Relaxed structures from a DFT study of Cu on Ti's site at the I2 stacking fault on (0001) in Ti (P63/mmc)

They can include metastable forms and reference structures, such as a clean host or a free molecule. Learned potentials proposed many of the starting structures, and made any amorphous part.

A guest at one site (CuTi119, net moment 0.3 μB), relaxed in r2SCAN:
120
Lattice="8.8077 -5.0851 0 0 10.1703 0 -1.468 -0.8475 23.2781" pbc="T T T"
Ti 5.877 -3.394 2.279
Ti 7.33 -0.853 2.289
Ti 1.469 -0.85 2.285
Ti 4.402 -0.839 2.291
Ti -0.001 1.697 2.285
Ti 2.928 1.691 2.278
Ti 5.879 1.69 2.289
Ti 1.475 4.232 2.291
Ti 4.403 4.247 2.289
Ti 7.336 4.235 2.284
Ti -0.001 6.786 2.279
Ti 2.926 6.775 2.289
Ti 4.398 -2.543 4.588
Ti 7.344 -2.546 4.61
Ti -0.003 -0.002 4.639
Ti 2.927 -0.005 4.608
Ti 5.871 -0.002 4.621
Ti 1.46 2.537 4.608
Ti 4.404 2.543 4.587
Ti 7.337 2.55 4.607
Ti -0.003 5.08 4.588
Ti 2.934 5.085 4.621
Ti 5.877 5.079 4.607
Ti 1.467 7.634 4.61
Ti 5.833 -3.372 6.901
Ti 4.385 -0.857 6.942
Ti 7.352 -0.86 6.942
Ti 1.422 -0.825 6.937
Ti -0.003 1.644 6.937
Ti 2.969 1.714 6.901
Ti 5.871 1.712 6.941
Ti 1.45 4.226 6.942
Ti 4.418 4.228 6.941
Ti 7.378 4.26 6.937
Ti -0.004 6.737 6.901
Ti 2.932 6.797 6.942
Ti 2.923 -0.001 9.247
Ti 1.461 2.532 9.247
Ti 7.343 2.548 9.248
Ti 5.878 5.085 9.248
Ti 7.342 -2.557 9.251
Ti 4.403 -2.543 9.278
Cu -0.004 -0.002 9.278
Ti 5.871 0.002 9.259
Ti 4.403 2.542 9.279
Ti -0.001 5.085 9.278
Ti 2.937 5.083 9.259
Ti 1.457 7.637 9.251
Ti 7.346 -4.242 11.598
Ti 2.982 -1.719 11.64
Ti 5.908 -1.704 11.6
Ti 1.466 0.846 11.597
Ti 4.383 0.822 11.6
Ti 7.336 0.883 11.596
Ti 0.002 3.442 11.64
Ti 2.904 3.385 11.6
Ti 5.834 3.368 11.638
Ti 4.433 5.912 11.596
Ti 1.478 5.968 11.6
Ti -0.001 8.483 11.598
Ti 5.886 -3.394 13.924
Ti 1.466 -0.842 13.908
Ti 0.004 1.69 13.908
Ti 2.927 1.69 13.927
Ti 7.347 4.242 13.911
Ti 0.004 6.795 13.924
Ti 4.415 -0.849 13.952
Ti 7.339 -0.839 13.952
Ti 5.87 1.692 13.952
Ti 1.473 4.248 13.952
Ti 4.4 4.238 13.952
Ti 2.943 6.775 13.952
Ti 7.345 -4.236 16.273
Ti 2.932 -1.688 16.28
Ti 5.871 -1.697 16.276
Ti 1.467 0.847 16.271
Ti 7.344 0.85 16.274
Ti 4.407 0.851 16.275
Ti 0.004 3.383 16.28
Ti 2.94 3.391 16.275
Ti 5.879 3.394 16.282
Ti 1.466 5.932 16.276
Ti 4.408 5.936 16.274
Ti 0.004 8.479 16.273
Ti 5.874 -3.39 18.59
Ti 1.468 -0.846 18.591
Ti 4.405 -0.847 18.595
Ti 7.341 -0.848 18.589
Ti 0.001 1.695 18.591
Ti 2.935 1.695 18.587
Ti 5.872 1.696 18.593
Ti 1.468 4.238 18.595
Ti 4.405 4.238 18.593
Ti 7.342 4.239 18.588
Ti 0.001 6.782 18.59
Ti 2.936 6.782 18.589
Ti 7.34 -4.241 20.918
Ti 2.937 -1.698 20.92
Ti 5.875 -1.693 20.919
Ti 1.472 0.85 20.915
Ti 4.401 0.849 20.918
Ti 7.34 0.844 20.915
Ti -0.003 3.392 20.92
Ti 2.936 3.387 20.918
Ti 5.875 3.392 20.921
Ti 1.471 5.934 20.919
Ti 4.401 5.935 20.915
Ti -0.003 8.477 20.918
Ti 5.871 -3.391 23.235
Ti 1.468 -0.848 23.236
Ti 4.404 -0.848 23.241
Ti 7.339 -0.849 23.242
Ti 0 1.695 23.236
Ti 2.936 1.695 23.242
Ti 5.871 1.694 23.236
Ti 1.467 4.238 23.241
Ti 4.403 4.237 23.236
Ti 7.34 4.238 23.246
Ti -0.001 6.78 23.235
Ti 2.935 6.78 23.242

A guest at one site (CuTi119, net moment 0.3 μB), relaxed in r2SCAN:
120
Lattice="8.8077 -5.0851 0 0 10.1703 0 -1.468 -0.8475 23.2781" pbc="T T T"
Ti 5.872 -3.39 2.302
Ti 1.481 -0.841 2.295
Ti 4.391 -0.84 2.294
Ti 7.341 -0.848 2.28
Ti 0.012 1.703 2.295
Ti 2.935 1.695 2.349
Ti 5.86 1.703 2.294
Ti 1.468 4.223 2.294
Ti 4.405 4.224 2.294
Ti 7.338 4.237 2.28
Ti 0 6.781 2.302
Ti 2.936 6.782 2.28
Ti 4.402 -2.528 4.601
Ti 7.354 -2.549 4.602
Ti -0.036 -0.021 4.578
Ti 2.935 0.039 4.65
Ti 5.906 -0.021 4.578
Ti 1.501 2.522 4.65
Ti 4.369 2.523 4.649
Ti 7.325 2.536 4.602
Ti 0.012 5.076 4.601
Ti 2.935 5.125 4.578
Ti 5.858 5.076 4.602
Ti 1.469 7.643 4.602
Ti 5.871 -3.391 6.931
Ti 7.383 -0.873 6.937
Ti 1.418 -0.806 6.916
Ti 4.453 -0.808 6.916
Ti 0.01 1.631 6.916
Ti 5.858 1.631 6.916
Cu 2.935 1.695 6.949
Ti 7.295 4.212 6.936
Ti 1.527 4.26 6.916
Ti 4.341 4.258 6.916
Ti -0.001 6.779 6.931
Ti 2.935 6.83 6.937
Ti 2.934 0.004 9.204
Ti 1.471 2.539 9.204
Ti 4.4 2.54 9.205
Ti 7.357 -2.57 9.261
Ti 4.416 -2.513 9.262
Ti -0.05 -0.029 9.275
Ti 5.92 -0.029 9.276
Ti 7.318 2.515 9.261
Ti 0.032 5.081 9.262
Ti 2.934 5.141 9.276
Ti 5.837 5.081 9.261
Ti 1.453 7.656 9.261
Ti 7.331 -4.239 11.621
Ti 2.936 -1.672 11.574
Ti 5.878 -1.701 11.623
Ti 7.349 0.847 11.623
Ti 1.474 0.851 11.556
Ti 4.398 0.851 11.556
Ti 0.02 3.379 11.574
Ti 2.936 3.384 11.556
Ti 5.852 3.379 11.575
Ti 1.466 5.941 11.623
Ti 4.407 5.941 11.623
Ti -0.005 8.469 11.621
Ti 7.353 -0.854 13.948
Ti 1.469 -0.841 13.934
Ti 4.403 -0.84 13.934
Ti 0.006 1.693 13.934
Ti 2.937 1.696 13.916
Ti 5.866 1.692 13.935
Ti 1.474 4.233 13.934
Ti 4.399 4.234 13.935
Ti 7.329 4.231 13.947
Ti 2.937 6.795 13.948
Ti 5.873 -3.391 13.962
Ti 0 6.781 13.962
Ti 7.344 -4.237 16.279
Ti 2.936 -1.694 16.273
Ti 5.871 -1.691 16.278
Ti 1.471 0.85 16.269
Ti 7.337 0.848 16.281
Ti 4.402 0.85 16.27
Ti 0.001 3.39 16.273
Ti 2.937 3.387 16.27
Ti 5.872 3.39 16.272
Ti 1.471 5.93 16.278
Ti 4.402 5.93 16.281
Ti 0.003 8.479 16.279
Ti 5.872 -3.389 18.598
Ti 1.469 -0.845 18.594
Ti 4.405 -0.846 18.591
Ti 7.341 -0.849 18.597
Ti 0.003 1.694 18.594
Ti 2.936 1.695 18.593
Ti 5.871 1.695 18.593
Ti 1.47 4.238 18.591
Ti 4.403 4.237 18.593
Ti 7.339 4.237 18.594
Ti 0.001 6.78 18.598
Ti 2.936 6.782 18.597
Ti 7.342 -4.236 20.922
Ti 2.935 -1.694 20.921
Ti 5.871 -1.694 20.923
Ti 1.469 0.848 20.927
Ti 4.403 0.849 20.921
Ti 7.34 0.848 20.926
Ti 0 3.389 20.921
Ti 2.937 3.388 20.921
Ti 5.873 3.391 20.921
Ti 1.468 5.932 20.923
Ti 4.404 5.932 20.926
Ti 0.002 8.476 20.922
Ti 2.939 -3.386 23.243
Ti 5.874 -3.394 23.244
Ti -1.466 -0.846 23.238
Ti 1.468 -0.843 23.249
Ti 4.402 -0.846 23.238
Ti 0.004 1.693 23.249
Ti 2.932 1.693 23.25
Ti 5.87 1.691 23.243
Ti -1.463 4.238 23.243
Ti 1.468 4.235 23.238
Ti 4.4 4.238 23.243
Ti -0.003 6.784 23.244

A guest at one site (CuTi119), relaxed in r2SCAN:
120
Lattice="8.8077 -5.0851 0 0 10.1703 0 -1.468 -0.8475 23.2781" pbc="T T T"
Ti 0.001 0 0.032
Ti 5.844 -3.374 2.263
Ti 7.336 -0.873 2.289
Ti 1.439 -0.831 2.322
Ti 4.384 -0.832 2.29
Ti 0 1.662 2.322
Ti 2.964 1.711 2.263
Ti 5.896 1.705 2.29
Ti 1.472 4.213 2.29
Ti 4.424 4.254 2.29
Ti 7.369 4.254 2.322
Ti 0 6.748 2.263
Ti 2.912 6.79 2.289
Ti 7.304 -2.59 4.596
Ti 4.373 -2.525 4.591
Cu 0 0 4.603
Ti 5.872 0 4.595
Ti 2.911 0.054 4.597
Ti 1.502 2.494 4.597
Ti 7.399 2.536 4.596
Ti 4.434 2.56 4.592
Ti -0.001 5.049 4.591
Ti 2.936 5.085 4.595
Ti 5.896 5.139 4.596
Ti 1.409 7.621 4.596
Ti 5.839 -3.372 6.938
Ti 7.34 -0.866 6.915
Ti 1.439 -0.831 6.882
Ti 4.387 -0.84 6.915
Ti 0 1.662 6.882
Ti 2.968 1.713 6.938
Ti 5.886 1.705 6.915
Ti 1.466 4.219 6.915
Ti 4.42 4.245 6.915
Ti 7.368 4.254 6.883
Ti -0.001 6.743 6.938
Ti 2.92 6.789 6.915
Ti 0 0 9.187
Ti 5.87 -0.001 9.24
Ti 2.934 5.084 9.24
Ti 4.402 -2.543 9.264
Ti 7.347 -2.547 9.254
Ti 2.928 -0.006 9.253
Ti 1.459 2.538 9.253
Ti 4.403 2.542 9.264
Ti 7.338 2.551 9.253
Ti -0.001 5.084 9.264
Ti 5.878 5.08 9.253
Ti 1.468 7.636 9.254
Ti 7.341 -4.239 11.597
Ti 2.938 -1.695 11.61
Ti 5.874 -1.693 11.602
Ti 1.468 0.847 11.596
Ti 4.405 0.847 11.603
Ti 7.339 0.847 11.602
Ti 0.001 3.392 11.61
Ti 2.936 3.392 11.603
Ti 5.872 3.39 11.611
Ti 1.471 5.933 11.602
Ti 4.403 5.932 11.602
Ti 0 8.477 11.597
Ti 5.875 -3.391 13.942
Ti 1.467 -0.846 13.942
Ti 4.406 -0.848 13.948
Ti 7.34 -0.846 13.947
Ti 0.001 1.694 13.942
Ti 2.934 1.694 13.942
Ti 5.871 1.694 13.946
Ti 1.469 4.24 13.948
Ti 4.403 4.237 13.946
Ti 7.342 4.239 13.943
Ti 0 6.783 13.942
Ti 2.937 6.78 13.947
Ti 7.34 -4.237 16.282
Ti 2.936 -1.693 16.282
Ti 5.872 -1.696 16.281
Ti 1.467 0.847 16.279
Ti 4.404 0.847 16.281
Ti 7.34 0.849 16.278
Ti 0.001 3.389 16.282
Ti 2.936 3.39 16.281
Ti 5.873 3.391 16.283
Ti 1.467 5.933 16.281
Ti 4.405 5.932 16.278
Ti 0.001 8.475 16.282
Ti 5.872 -3.391 18.598
Ti 1.468 -0.848 18.599
Ti 4.404 -0.847 18.602
Ti 7.34 -0.847 18.596
Ti 0 1.695 18.599
Ti 2.936 1.695 18.596
Ti 5.871 1.695 18.599
Ti 1.468 4.238 18.602
Ti 4.404 4.237 18.599
Ti 7.34 4.238 18.603
Ti 0 6.781 18.598
Ti 2.936 6.78 18.596
Ti 7.34 -4.245 20.93
Ti 2.935 -1.695 20.928
Ti 5.872 -1.696 20.927
Ti 1.47 0.848 20.921
Ti 4.404 0.848 20.927
Ti 7.339 0.846 20.92
Ti 0 3.389 20.928
Ti 2.937 3.39 20.927
Ti 5.878 3.394 20.931
Ti 1.467 5.933 20.927
Ti 4.402 5.933 20.92
Ti -0.006 8.479 20.93
Ti 5.884 -3.397 23.243
Ti 1.456 -0.854 23.244
Ti 7.34 -0.849 23.24
Ti -0.011 1.688 23.244
Ti 2.938 1.696 23.241
Ti 5.872 1.709 23.244
Ti 4.416 4.231 23.244
Ti 0 6.794 23.243
Ti 2.934 6.781 23.24
Ti 4.404 -0.848 23.255
Ti 1.468 4.238 23.255

A guest at one site (CuTi119), relaxed in r2SCAN:
120
Lattice="8.8077 -5.0851 0 0 10.1703 0 -1.468 -0.8475 23.2781" pbc="T T T"
Ti 5.871 -3.39 2.281
Ti 7.367 -0.863 2.278
Ti 1.435 -0.797 2.281
Ti 4.436 -0.798 2.281
Ti 0.027 1.641 2.281
Ti 5.843 1.641 2.281
Cu 2.936 1.695 2.278
Ti 1.527 4.241 2.281
Ti 4.343 4.24 2.281
Ti 7.311 4.221 2.278
Ti 0 6.78 2.281
Ti 2.936 6.812 2.278
Ti 7.358 -2.555 4.584
Ti 4.404 -2.52 4.585
Ti -0.031 -0.018 4.61
Ti 2.935 0.034 4.551
Ti 5.9 -0.018 4.61
Ti 1.497 2.525 4.551
Ti 4.373 2.525 4.551
Ti 7.319 2.53 4.584
Ti 0.019 5.074 4.585
Ti 2.935 5.119 4.61
Ti 5.851 5.074 4.584
Ti 1.467 7.65 4.584
Ti 5.871 -3.391 6.904
Ti 1.477 -0.842 6.914
Ti 4.392 -0.842 6.915
Ti 7.339 -0.848 6.922
Ti 0.01 1.7 6.914
Ti 2.934 1.694 6.851
Ti 5.861 1.7 6.915
Ti 1.467 4.224 6.915
Ti 4.403 4.225 6.915
Ti 7.337 4.236 6.921
Ti -0.001 6.78 6.904
Ti 2.935 6.78 6.922
Ti 4.406 -2.545 9.254
Ti 7.336 -2.544 9.254
Ti -0.003 -0.002 9.262
Ti 2.935 0.001 9.251
Ti 5.874 -0.002 9.262
Ti 1.468 2.541 9.251
Ti 4.402 2.542 9.25
Ti 7.341 2.541 9.254
Ti -0.001 5.088 9.254
Ti 2.935 5.088 9.262
Ti 5.871 5.088 9.254
Ti 1.465 7.625 9.254
Ti 7.34 -4.237 11.607
Ti 2.936 -1.693 11.604
Ti 5.872 -1.695 11.608
Ti 1.469 0.848 11.606
Ti 4.405 0.848 11.605
Ti 7.341 0.848 11.609
Ti 0.002 3.389 11.604
Ti 2.937 3.39 11.605
Ti 5.871 3.39 11.605
Ti 1.468 5.933 11.608
Ti 4.405 5.933 11.609
Ti 0.001 8.476 11.607
Ti 1.469 -0.848 13.95
Ti 4.403 -0.847 13.946
Ti 0 1.696 13.95
Ti 2.938 1.696 13.949
Ti 5.873 1.695 13.949
Ti 1.469 4.237 13.946
Ti 4.404 4.239 13.949
Ti 7.341 4.238 13.948
Ti 5.873 -3.391 13.951
Ti 7.342 -0.847 13.95
Ti 0 6.782 13.951
Ti 2.938 6.782 13.95
Ti 7.341 -4.237 16.286
Ti 2.936 -1.695 16.285
Ti 5.872 -1.694 16.282
Ti 1.469 0.848 16.288
Ti 4.405 0.849 16.285
Ti 7.34 0.848 16.289
Ti 0 3.39 16.285
Ti 2.938 3.39 16.285
Ti 5.873 3.391 16.282
Ti 1.469 5.933 16.282
Ti 4.405 5.933 16.289
Ti 0.001 8.476 16.286
Ti 5.873 -3.39 18.604
Ti 1.468 -0.841 18.607
Ti 4.406 -0.848 18.596
Ti 7.34 -0.848 18.604
Ti 0.006 1.692 18.607
Ti 2.931 1.692 18.607
Ti 5.872 1.696 18.604
Ti 1.468 4.24 18.596
Ti 4.404 4.237 18.604
Ti 7.338 4.237 18.598
Ti 0.001 6.781 18.604
Ti 2.936 6.781 18.604
Ti 7.351 -4.231 20.928
Ti 2.924 -1.688 20.927
Ti 5.874 -1.696 20.925
Ti 7.34 0.848 20.94
Ti 4.393 0.854 20.927
Ti 0 3.377 20.927
Ti 2.936 3.378 20.927
Ti 5.87 3.389 20.925
Ti 1.468 5.935 20.925
Ti 4.405 5.933 20.94
Ti 0.011 8.482 20.928
Ti 1.468 0.847 20.99
Ti 2.939 -3.364 23.245
Ti 5.893 -3.406 23.245
Ti 4.43 -0.863 23.219
Ti 5.851 1.679 23.245
Ti -1.444 4.228 23.245
Ti 4.379 4.228 23.245
Ti 7.312 4.222 23.219
Ti 1.468 4.268 23.219
Ti -0.003 6.806 23.245
Ti 1.467 -0.815 23.276
Ti 0.028 1.678 23.276
Ti 2.908 1.679 23.275

A guest at one site (CuTi119), relaxed in r2SCAN:
120
Lattice="8.8077 -5.0851 0 0 10.1703 0 -1.468 -0.8475 23.2781" pbc="T T T"
Ti 1.441 -0.831 2.239
Ti 0 1.663 2.239
Ti 7.368 4.254 2.24
Ti 5.845 -3.374 2.295
Ti 7.338 -0.872 2.27
Ti 4.384 -0.833 2.269
Ti 2.964 1.711 2.295
Ti 5.895 1.706 2.269
Ti 1.47 4.213 2.269
Ti 4.424 4.252 2.269
Ti 0 6.749 2.295
Ti 2.913 6.791 2.27
Ti 0 0 4.521
Ti 4.401 -2.542 4.588
Ti 7.349 -2.549 4.584
Ti 2.925 -0.006 4.583
Ti 5.871 0 4.573
Ti 1.457 2.536 4.583
Ti 4.406 2.544 4.588
Ti 7.339 2.553 4.584
Ti -0.001 5.082 4.588
Ti 2.935 5.085 4.573
Ti 5.881 5.079 4.584
Ti 1.467 7.639 4.584
Ti 5.869 -3.389 6.923
Ti 1.463 -0.845 6.913
Ti 4.403 -0.849 6.917
Ti 7.339 -0.848 6.917
Ti -0.001 1.689 6.913
Ti 2.937 1.696 6.923
Ti 5.87 1.695 6.917
Ti 1.466 4.237 6.917
Ti 4.403 4.236 6.917
Ti 7.343 4.24 6.912
Ti -0.001 6.777 6.923
Ti 2.936 6.78 6.917
Ti 4.405 -2.544 9.262
Ti 7.339 -2.543 9.259
Ti -0.002 -0.001 9.252
Ti 2.935 -0.001 9.259
Ti 5.87 -0.001 9.256
Ti 1.467 2.542 9.259
Ti 4.401 2.541 9.263
Ti 7.338 2.542 9.258
Ti -0.001 5.086 9.262
Ti 2.934 5.085 9.256
Ti 5.87 5.084 9.258
Ti 1.467 7.628 9.259
Ti 7.34 -4.238 11.611
Ti 2.937 -1.695 11.613
Ti 5.873 -1.694 11.612
Ti 1.467 0.847 11.607
Ti 4.404 0.847 11.612
Ti 7.339 0.848 11.609
Ti 0.001 3.391 11.613
Ti 2.935 3.391 11.612
Ti 5.872 3.39 11.614
Ti 1.469 5.933 11.612
Ti 4.404 5.932 11.609
Ti 0 8.476 11.611
Ti 5.873 -3.391 13.952
Ti 1.467 -0.847 13.953
Ti 4.405 -0.847 13.958
Ti 7.341 -0.846 13.952
Ti 0 1.694 13.953
Ti 2.935 1.695 13.951
Ti 5.872 1.696 13.953
Ti 1.469 4.238 13.958
Ti 4.404 4.237 13.953
Ti 7.34 4.238 13.956
Ti 0 6.782 13.952
Ti 2.938 6.78 13.952
Ti 7.34 -4.244 16.294
Ti 2.936 -1.694 16.29
Ti 5.872 -1.696 16.29
Ti 1.47 0.849 16.283
Ti 4.405 0.848 16.29
Ti 7.34 0.846 16.283
Ti 0.001 3.39 16.29
Ti 2.937 3.391 16.29
Ti 5.878 3.394 16.295
Ti 1.467 5.934 16.29
Ti 4.403 5.933 16.283
Ti -0.005 8.479 16.294
Ti 5.883 -3.397 18.604
Ti 1.457 -0.853 18.604
Ti 4.405 -0.847 18.616
Ti 7.34 -0.849 18.599
Ti -0.01 1.689 18.604
Ti 2.938 1.696 18.6
Ti 5.873 1.708 18.604
Ti 1.469 4.238 18.616
Ti 4.416 4.232 18.604
Ti 0 6.793 18.604
Ti 2.935 6.781 18.599
Ti 7.341 4.238 18.667
Ti 2.916 -1.681 20.929
Ti 5.87 -1.72 20.928
Ti 7.34 0.816 20.901
Ti 1.496 0.864 20.902
Ti 4.427 0.859 20.928
Ti 0.002 3.366 20.929
Ti 2.957 3.405 20.928
Ti 1.446 5.944 20.928
Ti 4.376 5.949 20.901
Ti 7.34 -4.271 20.961
Ti 5.902 3.407 20.96
Ti -0.029 8.492 20.961
Ti 5.841 -3.441 23.234
Ti 7.34 -0.879 23.234
Ti 1.439 -0.795 23.234
Ti 4.404 -0.847 23.235
Ti 0.031 1.644 23.234
Ti 2.963 1.711 23.235
Ti 5.932 1.694 23.234
Ti 1.468 4.238 23.235
Cu 7.34 4.238 23.24
Ti 4.434 4.29 23.234
Ti -0.059 6.778 23.234
Ti 2.909 6.796 23.234
